Relaxed structures from a DFT study of an O vacancy near the interface of amorphous Al2O3 on amorphous InGa3Zn2O8

They can include metastable forms and reference structures, such as a clean host or a free molecule. Learned potentials proposed many of the starting structures, and made any amorphous part.

A reaction's end (Al52Ga30H2In10O157Zn20), relaxed in r2SCAN:
271
Lattice="11 0 0 0 11 0 0 0 25.3497" pbc="T T T"
Ga 8.358 3.906 0.24
O 7.862 9.38 0.231
O 0.276 9.904 0.288
In 2.506 3.9 0.447
Zn 7.555 0.331 0.723
Zn 3.598 0.671 0.678
O 5.606 7.195 0.741
Ga 9.579 9.089 0.934
Ga 5.536 5.236 0.969
Ga 3.426 7.339 1.004
O 5.786 3.193 1.216
O 3.678 5.469 1.165
O 8.943 5.46 1.178
O 1.505 7.725 1.202
In 10.976 6.186 1.259
O 8.974 2.819 1.622
O 2.985 2.28 1.678
Zn 10.916 2.859 1.702
O 3.284 10.096 1.723
O 0.355 0.979 1.77
Zn 1.432 9.707 1.905
O 8.975 10.552 2.143
O 6.264 0.347 2.191
O 0.787 4.45 2.324
O 9.856 7.795 2.333
Ga 6.034 2.093 2.625
O 5.998 5.503 2.807
Zn 8.294 6.401 2.782
O 3.915 7.811 2.781
O 7.249 7.991 3.114
Ga 10.28 0.37 3.168
Zn 8.687 3.683 3.28
Ga 5.609 7.282 3.331
Ga 3.837 9.843 3.446
Ga 2.816 1.993 3.456
In 7.276 10.006 3.479
O 0.371 9.823 3.605
O 4.638 2.529 3.865
O 7.279 2.457 3.94
Zn 4.763 4.566 3.907
O 0.927 6.696 3.872
Ga 10.702 8.065 3.965
O 2.857 0.325 4.133
Ga 1.256 4.787 4.08
O 10.007 1.851 4.288
O 8.712 5.237 4.322
Zn 2.775 7.116 4.312
O 5.403 9.735 4.393
O 1.75 2.925 4.582
O 3.092 5.195 4.674
O 8.662 10.671 4.926
O 2.927 8.89 5.034
Zn 1.592 10.335 5.136
Ga 8.302 1.515 5.205
O 5.14 7.195 5.159
Ga 5.47 2.434 5.567
O 5.884 4.243 5.626
O 10.035 7.989 5.645
O 0.51 4.671 5.826
Zn 10.694 2.883 5.879
Ga 4.59 8.819 5.971
O 6.631 1.109 6.067
In 7.792 4.965 6.221
Zn 4.778 5.841 6.413
O 8.742 2.842 6.511
In 2.434 3.833 6.53
Zn 10.74 6.306 6.577
O 4.037 2.404 6.743
In 9.127 9.565 6.697
O 0.538 10.269 6.693
O 4.515 10.414 6.982
O 7.091 9.148 7.197
Ga 6.293 10.787 7.344
O 0.957 2.43 7.449
O 9.182 5.731 7.483
O 1.329 7.017 7.47
O 6.301 5.989 7.647
O 3.626 5.063 7.747
Zn 1.504 0.551 7.768
O 4.199 8.011 7.782
Ga 0.845 8.708 7.764
O 8.877 0.232 8.077
Ga 4.442 1.889 8.459
In 8.051 2.179 8.5
O 10.113 8.828 8.495
O 6.132 1.136 8.665
Zn 2.869 6.666 8.721
Ga 3.85 9.754 8.67
In 6.176 7.8 8.762
O 3.148 0.705 8.896
Ga 5.445 4.806 8.936
O 2.015 9.512 8.881
O 7.131 3.971 9.057
Ga 0.39 2.71 9.224
Zn 8.794 5.071 9.223
O 9.67 3.2 9.546
O 5.481 9.662 9.61
O 0.254 0.845 9.71
O 4.504 3.276 9.654
O 1.619 3.938 9.849
Ga 9.605 10.886 9.785
Ga 9.488 7.878 9.932
O 4.833 6.265 9.963
O 7.756 7.327 10.001
Zn 1.895 0.006 10.362
O 10.004 6.181 10.413
Zn 6.34 0.173 10.511
O 8.232 0.972 10.551
O 2.05 6.895 10.61
Ga 3.103 3.333 10.837
O 9.784 9.436 11.011
In 0.717 5.368 11.216
O 2.994 9.771 11.294
O 2.46 1.729 11.488
In 9.185 2.547 11.69
Zn 7.96 6.176 11.671
Ga 4.497 6.273 11.78
O 5.336 1.023 11.916
Ga 2.216 8.25 11.878
O -0.001 3.529 12.096
O 3.598 4.603 12.095
O 8.145 4.336 12.165
Zn 3.701 0.17 12.434
O 6.168 6.665 12.425
O 10.353 1.027 12.81
Ga 1.115 1.547 12.794
O 3.57 7.461 12.921
Ga 9.86 9.048 12.862
O 8.654 7.627 12.988
O 0.67 8.331 13.004
Ga 6.245 1.715 13.341
O 0.663 5.65 13.32
O 2.049 0.076 13.5
Ga 6.862 7.992 13.499
O 8.073 2.016 13.6
O 6.843 9.788 13.57
O 5.995 3.473 13.817
Zn 4.157 4.052 13.847
Al 7.804 4.019 13.876
Al 0.163 4.063 13.877
O 1.414 2.8 14.052
Al 0.718 7.077 14.293
H 5.587 0.691 14.401
O 9.756 10.001 14.441
Ga 9.513 0.93 14.568
O 9.525 3.993 14.596
Al 3.792 7.516 14.749
O 7.473 5.556 14.847
O 4.226 5.712 15
O 5.797 7.612 15.073
O 3.435 9.309 15.078
Al 2.083 10.502 15.139
Al 6.699 10.608 15.075
O 2.141 6.865 15.257
O 10.376 7.281 15.39
O 3.29 3.486 15.611
Al 5.868 5.855 15.705
Al 8.778 6.511 15.743
Al 1.533 2.536 15.836
O 8.075 0.385 15.851
H 5.698 1.812 15.906
O 10.584 1.913 15.882
O 0.828 4.33 15.855
Al 2.534 5.186 15.858
O 8.306 8.272 16.045
Al 10.024 9.006 15.972
O 0.757 9.68 16.033
O 2.374 0.979 16.069
Al 9.843 3.575 16.384
O 5.825 9.842 16.383
Al 4.755 2.918 16.482
O 5.769 4.338 16.716
Al 6.657 8.269 16.744
Al 4.158 9.396 16.71
O 8.117 2.903 16.92
O 9.058 5.206 16.941
O 4.188 7.689 17.065
O 6.833 6.482 17.188
Al 7.934 1.229 17.423
Al 7.399 4.465 17.393
O 2.647 5.348 17.608
O 3.011 10.226 17.656
O 1.581 2.599 17.771
Al 1.249 9.645 17.764
O 4.227 2.158 17.935
Al 2.733 1.056 17.977
O 10.286 9.143 18.081
O 10.366 3.493 18.2
Al 2.985 7.011 18.164
O 1.509 7.978 18.231
O 6.532 0.654 18.347
O 9.389 0.83 18.425
Al 1.282 4.363 18.356
Al 10.962 1.825 18.517
O 6.947 8.637 18.462
O 0.987 0.24 18.559
O 0.212 5.752 18.596
Al 7.359 6.925 18.939
Al 9.553 5.089 18.965
Al 10.86 7.463 18.953
O 7.625 4.811 19.108
O 9.099 6.915 19.089
Al 5.166 1.589 19.33
Al 9.528 10.278 19.323
Al 6.455 10.135 19.422
O 4.827 9.374 19.698
O 3.413 0.88 19.781
O 3.562 6.815 19.802
O 1.972 4.259 20.079
O 6.073 6.483 20.085
O 0.542 1.921 20.232
O 6.061 2.951 20.175
O 8.05 10.116 20.246
Al 1.094 0.176 20.456
Al 6.26 4.739 20.528
O 2.139 9.701 20.578
O 5.83 0.509 20.681
O 9.88 4.726 20.686
O 0.274 7.503 20.681
Al 5.016 7.847 20.666
Al 3.806 10.395 20.739
O 10.529 10.362 20.748
Al 3.032 5.505 20.832
Al 1.382 3.037 21.249
O 4.465 4.631 21.406
Al 6.679 1.867 21.512
Al 0.131 5.843 21.543
Al 1.8 8.148 21.546
O 6.355 8.59 21.653
O 1.892 6.262 21.942
O 3.681 8.254 21.895
Al 7.707 9.593 21.91
O 8.355 2.368 22.003
O 7.283 4.909 22.045
Al 8.971 4.241 22.166
O 1.117 0.42 22.253
O 2.772 2.478 22.267
O 0.49 3.984 22.408
O 3.996 10.929 22.513
Al 10.725 10.197 22.573
Al 4.217 3.422 22.681
O 9.201 9.072 22.719
O 9.869 6.052 22.778
O 7.21 0.106 22.892
O 5.712 2.488 22.872
O 0.903 8.844 23.044
Al 2.573 0.85 23.052
O 5.08 6.417 23.431
Al 8.536 1.365 23.483
Al 6.652 5.787 23.459
Al 4.287 7.937 23.499
Al 5.47 10.818 23.54
Al 9.324 7.491 23.558
O 10.048 0.491 23.875
O 9.324 3.797 23.966
Al 0.09 3.979 24.089
O 7.657 7.126 24.061
O 5.452 9.161 24.174
O 4.098 3.506 24.443
O 2.951 8.023 24.645
O 2.15 0.566 24.702
Al 5.757 2.614 24.783
O 6.688 4.595 24.84
Al 1.123 8.399 24.791
O 5.176 0.881 24.914
O 7.591 1.932 24.886
O 0.972 5.18 25.01
O 10.338 7.71 25.001
O 0.556 2.606 25.101
Al 6.647 8.207 25.084
Al 0.444 0.758 25.241

A reaction's end (Al52Ga30H2In10O157Zn20), relaxed in r2SCAN:
271
Lattice="11 0 0 0 11 0 0 0 25.3497" pbc="T T T"
Ga 8.37 3.897 0.234
O 7.873 9.384 0.223
O 0.285 9.915 0.285
In 2.522 3.898 0.434
Zn 7.573 0.341 0.714
Zn 3.613 0.67 0.67
O 5.628 7.196 0.75
Ga 9.587 9.094 0.93
Ga 5.546 5.239 0.967
Ga 3.423 7.338 1.016
O 5.785 3.189 1.209
O 3.686 5.469 1.156
O 8.947 5.459 1.16
O 1.507 7.734 1.206
In 10.978 6.191 1.252
O 8.976 2.812 1.622
O 2.987 2.28 1.672
Zn 10.921 2.868 1.697
O 3.284 10.105 1.728
O 0.358 0.986 1.773
Zn 1.43 9.718 1.915
O 8.976 10.554 2.143
O 6.266 0.341 2.167
O 0.779 4.462 2.326
O 9.852 7.792 2.323
Ga 6.017 2.081 2.618
O 5.987 5.495 2.813
Zn 8.289 6.381 2.774
O 3.913 7.812 2.788
O 7.251 7.978 3.131
Ga 10.277 0.38 3.168
Zn 8.681 3.631 3.302
Ga 5.606 7.276 3.337
Ga 2.796 1.988 3.451
Ga 3.824 9.849 3.456
In 7.269 10.001 3.465
O 0.356 9.825 3.609
O 4.622 2.51 3.863
Zn 4.744 4.549 3.899
O 0.921 6.708 3.887
O 7.249 2.418 3.958
Ga 10.683 8.068 3.963
O 2.82 0.323 4.134
Ga 1.245 4.797 4.082
O 9.973 1.848 4.299
O 8.692 5.209 4.313
Zn 2.77 7.127 4.33
O 5.398 9.76 4.391
O 1.733 2.931 4.573
O 3.083 5.199 4.676
O 8.627 10.657 4.944
O 2.932 8.902 5.045
Ga 8.271 1.49 5.238
O 5.135 7.21 5.167
Zn 1.573 10.322 5.156
Ga 5.455 2.411 5.569
O 5.857 4.228 5.622
O 9.982 7.972 5.628
O 0.486 4.67 5.823
Zn 10.653 2.893 5.892
Ga 4.61 8.846 5.978
O 6.62 1.119 6.155
In 7.756 4.966 6.206
Zn 4.746 5.834 6.394
O 8.716 2.837 6.527
In 2.398 3.817 6.531
Zn 10.701 6.303 6.564
O 4.003 2.401 6.728
In 9.068 9.532 6.704
O 0.477 10.252 6.692
O 4.508 10.432 7
O 7.027 9.117 7.19
O 0.903 2.431 7.469
O 9.143 5.725 7.477
O 1.29 7.018 7.453
Ga 6.284 10.778 7.453
O 6.259 5.98 7.642
O 3.59 5.064 7.735
Zn 1.417 0.541 7.784
O 4.161 8.026 7.79
Ga 0.788 8.698 7.777
O 8.754 0.187 8.122
Ga 4.386 1.883 8.443
In 7.983 2.184 8.508
O 10.05 8.774 8.489
O 6.072 1.163 8.732
Zn 2.831 6.673 8.693
Ga 3.806 9.766 8.67
In 6.122 7.798 8.768
O 3.088 0.706 8.886
Ga 5.384 4.802 8.925
O 1.963 9.516 8.878
O 7.065 3.974 9.093
Ga 0.305 2.696 9.246
Zn 8.726 5.067 9.208
O 9.587 3.195 9.556
O 4.423 3.275 9.638
O 5.465 9.714 9.593
O 0.179 0.819 9.702
Ga 9.513 10.899 9.835
O 1.537 3.932 9.867
O 4.787 6.278 9.945
Ga 9.391 7.867 9.937
O 7.669 7.302 10.035
Zn 1.859 0.012 10.363
O 9.894 6.17 10.451
Zn 6.243 0.245 10.618
O 8.159 0.989 10.593
O 1.994 6.884 10.574
Ga 3.03 3.313 10.824
O 9.685 9.417 11.023
In 0.642 5.382 11.189
O 2.98 9.742 11.255
O 2.341 1.717 11.46
Zn 7.899 6.104 11.707
In 9.013 2.567 11.753
Ga 4.472 6.289 11.753
Ga 2.176 8.232 11.84
O 5.314 1.019 12.118
O 10.794 3.619 12.08
O 3.62 4.588 12.05
O 7.854 4.274 12.307
Zn 3.704 0.048 12.465
O 6.119 6.651 12.457
O 10.27 1.056 12.819
Ga 1.054 1.468 12.806
O 3.528 7.445 12.902
Ga 9.8 8.997 12.866
O 8.642 7.529 13.038
O 0.631 8.293 12.95
H 3.788 2.054 13.33
O 0.745 5.621 13.304
Ga 6.853 7.954 13.534
O 1.974 10.984 13.457
O 6.912 9.737 13.635
O 8.021 2.077 13.74
Ga 6.125 1.434 13.795
Al 0.097 4.075 13.816
Zn 4.142 4.123 13.786
H 3.405 2.012 13.97
O 1.3 2.788 14.017
Al 7.766 3.926 14.049
Al 0.736 7.066 14.252
O 9.783 9.976 14.419
O 5.767 3.237 14.495
Ga 9.496 0.924 14.591
O 9.516 4.104 14.639
Al 3.795 7.505 14.73
O 7.408 5.483 14.96
O 4.233 5.711 15.015
O 3.471 9.305 15.031
O 5.806 7.607 15.109
Al 2.082 10.464 15.115
Al 6.743 10.604 15.135
O 2.143 6.878 15.244
O 10.408 7.257 15.357
O 3.213 3.53 15.58
Al 8.825 6.458 15.687
Al 1.495 2.561 15.807
Al 5.83 5.902 15.82
O 8.206 0.285 15.941
O 10.577 1.945 15.903
O 0.794 4.34 15.886
Al 2.492 5.207 15.86
O 2.344 0.995 15.96
O 8.348 8.21 16.042
Al 10.037 8.987 15.953
O 0.767 9.656 16.02
Al 4.833 3.073 16.178
Al 9.909 3.635 16.403
O 5.872 9.813 16.442
Al 4.198 9.368 16.67
Al 6.736 8.271 16.785
O 8.116 2.926 16.908
O 5.741 4.386 16.866
O 9.087 5.235 16.984
O 4.178 7.666 17.041
O 6.827 6.506 17.266
Al 8.088 1.239 17.437
Al 7.42 4.506 17.425
O 4.517 1.949 17.468
O 3.027 10.237 17.547
O 2.651 5.366 17.602
O 1.677 2.605 17.744
Al 1.272 9.664 17.744
Al 2.849 1.072 17.806
O 10.307 9.152 18.08
O 10.443 3.506 18.209
Al 2.991 7.021 18.164
O 1.539 8.014 18.249
O 6.681 0.654 18.324
Al 1.306 4.376 18.358
O 9.489 0.864 18.469
Al 0.062 1.831 18.508
O 7.05 8.658 18.493
O 1.047 0.245 18.55
O 0.246 5.781 18.607
Al 9.594 5.12 18.987
Al 7.406 6.943 18.991
Al 10.895 7.493 18.971
Al 5.299 1.625 19.109
O 7.676 4.838 19.14
O 9.144 6.937 19.156
Al 9.572 10.288 19.326
Al 6.52 10.141 19.415
O 3.586 1.014 19.536
O 4.866 9.404 19.647
O 3.585 6.837 19.793
O 6.084 2.972 20.085
O 2.007 4.28 20.074
O 6.094 6.512 20.107
O 0.613 1.927 20.224
O 8.099 10.18 20.268
Al 1.11 0.18 20.455
Al 6.275 4.76 20.517
O 5.819 0.531 20.604
O 2.278 9.822 20.584
Al 3.951 10.589 20.628
O 9.936 4.731 20.697
O 0.347 7.546 20.689
Al 5.024 7.892 20.653
O 10.584 10.327 20.744
Al 3.063 5.531 20.835
Al 1.419 3.06 21.246
O 4.495 4.638 21.39
Al 6.67 1.888 21.454
Al 1.874 8.204 21.541
Al 0.177 5.872 21.556
O 6.375 8.645 21.618
O 3.712 8.217 21.906
Al 7.738 9.617 21.91
O 8.354 2.376 21.968
O 7.303 4.914 22.037
O 1.928 6.274 21.953
O 2.809 2.461 22.228
Al 8.99 4.247 22.151
O 1.114 0.444 22.258
O 0.54 3.993 22.419
O 4.041 10.973 22.462
Al 10.748 10.207 22.579
Al 4.234 3.425 22.66
O 9.226 9.081 22.72
O 5.733 2.503 22.835
O 9.896 6.066 22.773
O 7.214 0.118 22.875
Al 2.592 0.84 23.035
O 0.948 8.874 23.043
Al 8.537 1.381 23.458
Al 6.673 5.779 23.459
O 5.1 6.402 23.459
Al 4.299 7.916 23.51
Al 5.484 10.813 23.525
Al 9.339 7.498 23.556
O 10.047 0.503 23.868
O 9.339 3.793 23.947
Al 0.105 3.981 24.086
O 7.671 7.13 24.051
O 5.462 9.157 24.163
O 4.108 3.502 24.422
O 2.166 0.567 24.69
O 2.965 8.023 24.655
Al 5.769 2.619 24.766
O 6.702 4.586 24.837
Al 1.14 8.411 24.79
O 5.182 0.887 24.891
O 7.599 1.941 24.87
O 0.981 5.181 25.014
O 10.357 7.721 24.993
O 0.567 2.608 25.102
Al 6.659 8.206 25.081
Al 0.457 0.765 25.235

A reaction's end (Al52Ga30H2In10O157Zn20), relaxed in r2SCAN:
271
Lattice="11 0 0 0 11 0 0 0 25.3497" pbc="T T T"
Ga 8.363 3.897 0.228
O 7.869 9.374 0.232
O 0.288 9.903 0.277
In 2.509 3.901 0.431
Zn 7.572 0.333 0.711
Zn 3.614 0.683 0.686
O 5.62 7.188 0.756
Ga 9.588 9.087 0.928
Ga 5.541 5.229 0.961
Ga 3.423 7.333 1.014
O 5.79 3.187 1.212
O 3.682 5.464 1.165
O 8.942 5.453 1.163
In 10.972 6.183 1.248
O 1.505 7.721 1.205
O 8.967 2.811 1.619
O 2.993 2.296 1.679
Zn 10.914 2.872 1.688
O 3.295 10.108 1.729
O 0.359 0.992 1.756
Zn 1.445 9.708 1.896
O 8.985 10.551 2.138
O 6.273 0.344 2.17
O 0.78 4.462 2.324
O 9.859 7.79 2.325
Ga 6.031 2.083 2.621
O 6.004 5.495 2.803
Zn 8.297 6.393 2.775
O 3.92 7.822 2.783
O 7.254 7.99 3.118
Ga 10.292 0.379 3.151
Zn 8.676 3.652 3.289
Ga 5.613 7.276 3.311
Ga 2.816 2.006 3.456
Ga 3.844 9.862 3.454
In 7.281 10.007 3.465
O 0.377 9.831 3.595
O 4.644 2.523 3.872
Zn 4.765 4.558 3.895
O 0.953 6.719 3.881
O 7.26 2.421 3.966
Ga 10.71 8.072 3.951
O 2.845 0.34 4.128
Ga 1.266 4.813 4.075
O 10.004 1.848 4.28
O 8.711 5.221 4.307
Zn 2.798 7.139 4.339
O 5.412 9.8 4.404
O 1.75 2.944 4.577
O 3.107 5.207 4.669
O 8.639 10.671 4.938
O 2.95 8.921 5.044
O 5.147 7.238 5.147
Zn 1.592 10.345 5.137
Ga 8.316 1.51 5.231
Ga 5.501 2.441 5.569
O 5.896 4.258 5.614
O 10.02 7.988 5.618
O 0.524 4.695 5.822
Zn 10.709 2.904 5.858
Ga 4.625 8.871 5.976
O 6.677 1.175 6.2
In 7.799 4.983 6.212
Zn 4.79 5.863 6.376
O 8.775 2.864 6.502
In 2.445 3.838 6.521
Zn 10.752 6.33 6.569
O 4.059 2.421 6.742
In 9.109 9.549 6.685
O 0.544 10.279 6.696
O 4.541 10.459 7.012
O 7.072 9.154 7.215
O 0.96 2.449 7.438
Ga 6.315 10.806 7.443
O 9.185 5.761 7.47
O 1.347 7.041 7.457
O 6.295 6.025 7.629
O 3.642 5.081 7.718
Zn 1.479 0.567 7.788
O 4.197 8.057 7.779
Ga 0.861 8.729 7.773
O 8.846 0.225 8.078
O 10.108 8.804 8.443
Ga 4.444 1.899 8.458
In 8.015 2.18 8.467
Zn 2.886 6.693 8.695
Ga 3.844 9.793 8.684
O 6.112 1.139 8.777
In 6.147 7.826 8.768
O 3.132 0.737 8.906
Ga 5.423 4.826 8.887
O 2.012 9.534 8.913
O 7.11 3.985 8.998
Ga 0.372 2.743 9.204
Zn 8.79 5.056 9.19
O 9.637 3.189 9.511
O 4.501 3.3 9.646
O 0.254 0.868 9.69
O 5.461 9.7 9.66
O 1.605 3.981 9.811
Ga 9.594 10.913 9.781
O 4.777 6.281 9.919
Ga 9.454 7.879 9.873
O 7.726 7.339 9.988
Zn 1.907 0.065 10.398
O 9.982 6.192 10.365
O 8.216 0.959 10.569
O 2.022 6.951 10.602
Zn 6.293 0.206 10.684
Ga 3.082 3.376 10.797
O 9.783 9.432 10.95
In 0.706 5.44 11.185
O 2.954 9.818 11.361
O 2.506 1.779 11.505
Zn 7.949 6.162 11.627
In 9.153 2.532 11.656
Ga 4.447 6.282 11.733
Ga 2.155 8.289 11.895
O 10.977 3.593 11.979
O 8.173 4.332 12.137
O 3.559 4.623 12.082
O 5.423 0.902 12.29
O 6.127 6.606 12.379
Zn 3.728 0.12 12.578
O 10.43 1.093 12.731
Ga 1.177 1.626 12.8
Ga 9.807 9.019 12.785
O 3.536 7.47 12.872
O 8.615 7.604 12.91
O 0.621 8.366 13.04
O 0.531 5.731 13.345
O 2.018 0.138 13.529
Ga 6.809 7.93 13.455
O 6.824 9.716 13.62
O 8.171 2.016 13.659
Al 0.047 4.104 13.696
Ga 6.279 1.583 13.783
O 6.072 3.469 13.848
Zn 4.2 4.01 13.784
Al 7.835 4.026 13.845
O 1.31 2.927 14.062
O 9.63 10.052 14.288
Al 0.575 7.141 14.379
Ga 9.62 0.985 14.476
O 9.542 4.011 14.587
Al 3.741 7.498 14.664
O 7.48 5.604 14.758
H 4.773 1.739 14.997
O 4.161 5.68 14.963
O 5.667 7.545 15.014
O 3.331 9.288 15.048
H 6.619 0.738 15.086
Al 2 10.53 15.15
O 2.079 6.88 15.242
Al 7.194 10.117 15.274
O 10.207 7.435 15.473
O 3.176 3.536 15.589
Al 5.855 5.747 15.569
Al 1.484 2.573 15.847
Al 8.624 6.59 15.825
O 10.606 1.922 15.851
Al 2.501 5.218 15.859
O 8.015 8.403 15.93
Al 9.811 9.268 16.001
O 0.616 9.795 16.024
O 2.318 1.012 16.054
O 0.813 4.339 16.133
Al 4.647 2.827 16.243
O 8.548 10.923 16.217
Al 9.893 3.588 16.367
O 5.806 9.823 16.366
O 5.801 4.158 16.537
Al 4.127 9.48 16.62
Al 6.298 8.136 16.81
O 8.126 2.757 16.866
O 8.994 5.149 16.896
O 6.809 6.397 17.092
O 4.314 7.794 17.145
Al 7.383 4.314 17.35
Al 8.107 1.11 17.497
O 2.713 5.425 17.597
O 2.953 10.228 17.59
O 4.382 1.964 17.698
Al 1.177 9.671 17.741
O 1.621 2.585 17.826
Al 2.744 1.047 17.942
O 10.259 9.16 18.123
O 10.337 3.466 18.206
Al 1.288 4.403 18.227
Al 3.021 7.084 18.161
O 1.508 8.004 18.175
O 6.626 0.588 18.317
O 0.197 5.757 18.547
O 6.883 8.529 18.454
O 0.996 0.238 18.608
O 9.457 0.873 18.617
Al 0.011 1.851 18.607
Al 9.553 5.064 18.926
Al 7.34 6.839 18.907
Al 10.851 7.461 18.907
O 9.081 6.883 19.009
O 7.585 4.778 19.051
Al 5.242 1.548 19.222
Al 6.475 10.063 19.383
Al 9.554 10.267 19.394
O 3.501 0.927 19.686
O 4.833 9.37 19.706
O 3.554 6.853 19.803
O 1.962 4.289 20.026
O 6.054 2.927 20.124
O 6.051 6.447 20.065
O 8.05 10.027 20.238
O 0.577 1.91 20.302
Al 1.086 0.161 20.508
Al 6.23 4.712 20.515
O 5.847 0.483 20.634
O 0.283 7.515 20.635
O 2.195 9.744 20.598
O 9.859 4.737 20.66
Al 5.011 7.84 20.671
Al 3.865 10.472 20.705
Al 3.02 5.517 20.797
O 10.538 10.338 20.813
Al 1.414 3.086 21.231
O 4.45 4.625 21.378
Al 6.666 1.851 21.484
Al 0.124 5.857 21.511
Al 1.822 8.157 21.534
O 6.354 8.54 21.675
O 1.883 6.265 21.917
O 3.685 8.218 21.913
Al 7.698 9.557 21.916
O 8.345 2.357 21.982
O 7.271 4.895 22.025
Al 8.965 4.237 22.143
O 1.122 0.389 22.306
O 2.775 2.479 22.254
O 0.493 4.008 22.385
O 4.018 10.953 22.498
Al 10.726 10.178 22.621
Al 4.218 3.425 22.667
O 9.192 9.062 22.744
O 5.713 2.49 22.845
O 9.864 6.058 22.753
O 7.203 0.091 22.876
O 0.905 8.814 23.044
Al 2.586 0.854 23.06
Al 6.655 5.772 23.45
Al 8.53 1.355 23.463
O 5.075 6.384 23.462
Al 4.294 7.912 23.507
Al 5.473 10.805 23.545
Al 9.323 7.477 23.564
O 10.036 0.486 23.889
O 9.325 3.802 23.945
Al 0.092 3.99 24.066
O 7.658 7.108 24.067
O 5.454 9.149 24.18
O 4.102 3.502 24.431
O 2.169 0.585 24.716
O 2.96 8.015 24.656
Al 5.765 2.616 24.768
O 6.691 4.575 24.828
Al 1.133 8.383 24.789
O 5.183 0.884 24.906
O 7.595 1.93 24.868
O 0.975 5.185 24.999
O 10.343 7.702 25.002
O 0.556 2.616 25.085
Al 6.654 8.196 25.09
Al 0.454 0.766 25.234
